Relaxed crystal structures

Tm3Ru (Pnma), relaxed in r2SCAN:
{"group": "Pnma", "cell": {"a": 7.184, "b": 8.936, "c": 6.189}, "sites": [["Tm", "4c", 0.0432, 0.25, 0.8708], ["Tm", "8d", 0.1759, 0.064, 0.3304], ["Ru", "4c", 0.886, 0.25, 0.4667]]}

Tm5Ru2 (C2/c), relaxed in r2SCAN:
{"group": "C2/c", "cell": {"a": 15.372, "b": 6.209, "c": 7.16, "beta": 97.31}, "sites": [["Tm", "8f", 0.093, 0.1135, 0.4132], ["Tm", "8f", 0.2167, 0.5753, 0.3161], ["Tm", "4e", 0, 0.5796, 0.25], ["Ru", "8f", 0.1107, 0.2845, 0.0763]]}

La2Tm3Ru2 (C2/c), relaxed in r2SCAN:
{"group": "C2/c", "cell": {"a": 16.11, "b": 6.523, "c": 7.094, "beta": 96.73}, "sites": [["La", "8f", 0.099, 0.1271, 0.4034], ["Tm", "8f", 0.215, 0.5807, 0.3142], ["Tm", "4e", 0, 0.5748, 0.25], ["Ru", "8f", 0.1129, 0.2854, 0.0821]]}

Pr2Tm3Ru2 (C2/c), relaxed in r2SCAN:
{"group": "C2/c", "cell": {"a": 15.809, "b": 6.445, "c": 7.217, "beta": 97.29}, "sites": [["Pr", "8f", 0.0981, 0.1215, 0.4155], ["Tm", "8f", 0.2152, 0.5855, 0.3127], ["Tm", "4e", 0, 0.5759, 0.25], ["Ru", "8f", 0.1135, 0.3012, 0.0722]]}

La2Tm3Ru2 (C2/c), relaxed in PBEsol:
{"group": "C2/c", "cell": {"a": 15.866, "b": 6.371, "c": 7.074, "beta": 96.94}, "sites": [["La", "8f", 0.0979, 0.1228, 0.4094], ["Tm", "8f", 0.2154, 0.5829, 0.3132], ["Tm", "4e", 0, 0.5767, 0.25], ["Ru", "8f", 0.1128, 0.2872, 0.0829]]}

La2TmRu2 (I4/mmm), relaxed in r2SCAN:
{"group": "I4/mmm", "cell": {"a": 3.44, "c": 18.595}, "sites": [["Tm", "2a", 0, 0, 0], ["Ru", "4e", 0, 0, 0.4081], ["La", "4e", 0, 0, 0.1831]]}

Tm3Ru2 (I4/mmm), relaxed in r2SCAN:
{"group": "I4/mmm", "cell": {"a": 3.36, "c": 18.78}, "sites": [["Tm", "2a", 0, 0, 0], ["Ru", "4e", 0, 0, 0.4073], ["Tm", "4e", 0, 0, 0.1725]]}

CaTm2Ru2 (I4/mmm), relaxed in r2SCAN:
{"group": "I4/mmm", "cell": {"a": 3.457, "c": 18.123}, "sites": [["Ca", "2a", 0, 0, 0], ["Ru", "4e", 0, 0, 0.3884], ["Tm", "4e", 0, 0, 0.1799]]}

Tm3Sc2Ru2 (C2/c), relaxed in r2SCAN:
{"group": "C2/c", "cell": {"a": 15.077, "b": 6.12, "c": 7.022, "beta": 96.49}, "sites": [["Sc", "8f", 0.0883, 0.1089, 0.4091], ["Tm", "8f", 0.219, 0.563, 0.3216], ["Tm", "4e", 0, 0.5822, 0.25], ["Ru", "8f", 0.1094, 0.2697, 0.0807]]}

La3Tm2Ru2 (C2/c), relaxed in r2SCAN:
{"group": "C2/c", "cell": {"a": 16.394, "b": 6.554, "c": 7.22, "beta": 97.22}, "sites": [["La", "8f", 0.1016, 0.129, 0.4018], ["Tm", "8f", 0.2186, 0.5793, 0.3171], ["La", "4e", 0, 0.59, 0.25], ["Ru", "8f", 0.1167, 0.282, 0.0827]]}

Pr3Tm2Ru2 (C2/c), relaxed in r2SCAN:
{"group": "C2/c", "cell": {"a": 15.93, "b": 6.552, "c": 7.355, "beta": 95.14}, "sites": [["Tm", "8f", 0.0872, 0.104, 0.4064], ["Pr", "8f", 0.2186, 0.5607, 0.3215], ["Pr", "4e", 0, 0.5799, 0.25], ["Ru", "8f", 0.1067, 0.2633, 0.076]]}

La2Tm3Ru2 (P-1), relaxed in r2SCAN:
{"group": "P-1", "cell": {"a": 8.984, "b": 6.457, "c": 7.163, "alpha": 90.17, "beta": 95.86, "gamma": 64.58}, "sites": [["La", "2i", 0.8022, 0.1991, 0.0946], ["La", "2i", 0.4122, 0.3693, 0.3141], ["Tm", "2i", 0.1744, 0.0214, 0.4149], ["Tm", "2i", 0.574, 0.7962, 0.1901], ["Tm", "2i", -0.0077, 0.5647, 0.2428], ["Ru", "2i", 0.2455, 0.1593, 0.0793], ["Ru", "2i", 0.814, 0.3752, 0.4265]]}

TmRu2Si2 (I4/mmm), relaxed in r2SCAN:
{"group": "I4/mmm", "cell": {"a": 4.149, "c": 9.413}, "sites": [["Tm", "2a", 0, 0, 0], ["Ru", "4d", 0, 0.5, 0.25], ["Si", "4e", 0, 0, 0.3688]]}

La2Tm3Ru2 (P-1), relaxed in PBEsol:
{"group": "P-1", "cell": {"a": 8.737, "b": 6.346, "c": 7.118, "alpha": 90.18, "beta": 96.27, "gamma": 65.47}, "sites": [["La", "2i", 0.8056, 0.2022, 0.0892], ["La", "2i", 0.4217, 0.3649, 0.3133], ["Tm", "2i", 0.1757, 0.0242, 0.4171], ["Tm", "2i", 0.5713, 0.7985, 0.1914], ["Tm", "2i", -0.0046, 0.5707, 0.2449], ["Ru", "2i", 0.2395, 0.1683, 0.0795], ["Ru", "2i", 0.8049, 0.3834, 0.424]]}

La2Tm3Ru2 (P-1), relaxed in r2SCAN:
{"group": "P-1", "cell": {"a": 8.718, "b": 6.554, "c": 7.098, "alpha": 89.89, "beta": 94.67, "gamma": 66.76}, "sites": [["La", "2i", 0.1883, 0.022, 0.4078], ["La", "2i", 0.4255, 0.3638, 0.3128], ["Tm", "2i", 0.822, 0.2073, 0.0907], ["Tm", "2i", 0.5706, 0.7898, 0.1732], ["Tm", "2i", -0.0102, 0.5725, 0.2432], ["Ru", "2i", 0.2142, 0.152, 0.0757], ["Ru", "2i", 0.7749, 0.4162, 0.431]]}

La2Tm3Ru2 (I4/mmm), relaxed in r2SCAN:
{"group": "I4/mmm", "cell": {"a": 3.39, "c": 31.01}, "sites": [["Tm", "2a", 0, 0, 0], ["Ru", "4e", 0, 0, 0.4446], ["Tm", "4e", 0, 0, 0.1039], ["La", "4e", 0, 0, 0.2976]]}
